Relaxed point defects in Bi4As2S3 (P-3m1)

Each is one defect in a periodic cell, named by the atoms that it adds and removes. Nearby atoms may have rearranged, and its site needn't be the most stable one. Unless it was free, the lattice is the bulk crystal's, which may come from another functional.

One interstitial As atom (As15Bi28S21, atomic moments summing to 0.6 μB), loosely relaxed in r2SCAN+rVV10:
64
Lattice="8.218 7.117 0 -2.0545 10.6755 0 0 0 16.2386" pbc="T T T"
S 2.153 3.579 0.087
S 0.134 6.959 0.12
S 4.174 7.105 0.114
S 6.183 10.639 0.057
S -1.998 10.691 0.11
S 2.092 10.712 0.112
S 4.167 14.196 0.102
Bi 0.032 9.514 1.84
Bi 2.099 13.098 1.837
Bi -0.004 2.409 1.879
Bi 2.062 5.949 1.932
Bi 6.187 5.93 1.875
Bi 4.062 9.533 1.863
Bi 6.199 13.056 1.876
As 0.038 11.886 3.414
As 0.059 4.739 3.533
As 4.188 4.739 3.532
As 2.096 8.312 3.521
As 6.19 8.296 3.451
As 4.164 11.865 3.514
As 6.253 15.39 3.47
Bi 0.038 0.057 5.267
Bi 4.08 7.202 5.447
Bi 6.143 10.705 5.427
Bi 2.023 10.778 5.431
Bi 4.16 14.273 5.443
Bi 2.152 3.634 5.475
Bi 0.008 7.12 5.498
S 4.017 9.599 6.745
S 0.109 2.328 6.76
S 6.269 5.983 6.79
S -0.014 9.524 6.807
S 6.23 12.971 6.821
S 2.167 13.1 6.831
S 2.124 5.951 6.871
Bi 8.161 7.144 9.006
S 5.839 8.769 9.006
S 6.151 15.1 9.439
S 0.012 4.775 9.513
S 1.925 8.433 9.463
S 0.202 12.049 9.485
S 4.111 4.826 9.561
S 4.038 11.95 9.554
Bi 4.203 7.37 10.657
Bi 6.089 10.802 10.782
Bi 2.022 3.664 10.949
Bi 0 7.179 10.859
Bi 2 10.751 10.939
Bi 4.049 14.326 10.951
As 6.967 7.467 11.542
As -0.042 2.266 12.831
As -0.039 9.524 12.848
As 2.095 5.997 12.887
As 4.132 9.492 12.904
As 2.054 13.097 12.903
As 6.211 13.068 12.897
As 6.303 5.773 13.124
Bi 2.018 8.415 14.407
Bi 0 11.875 14.436
Bi 4.141 11.917 14.443
Bi 0.054 4.786 14.452
Bi 4.01 4.788 14.589
Bi 6.314 15.387 14.585
Bi 6.105 8.361 14.68
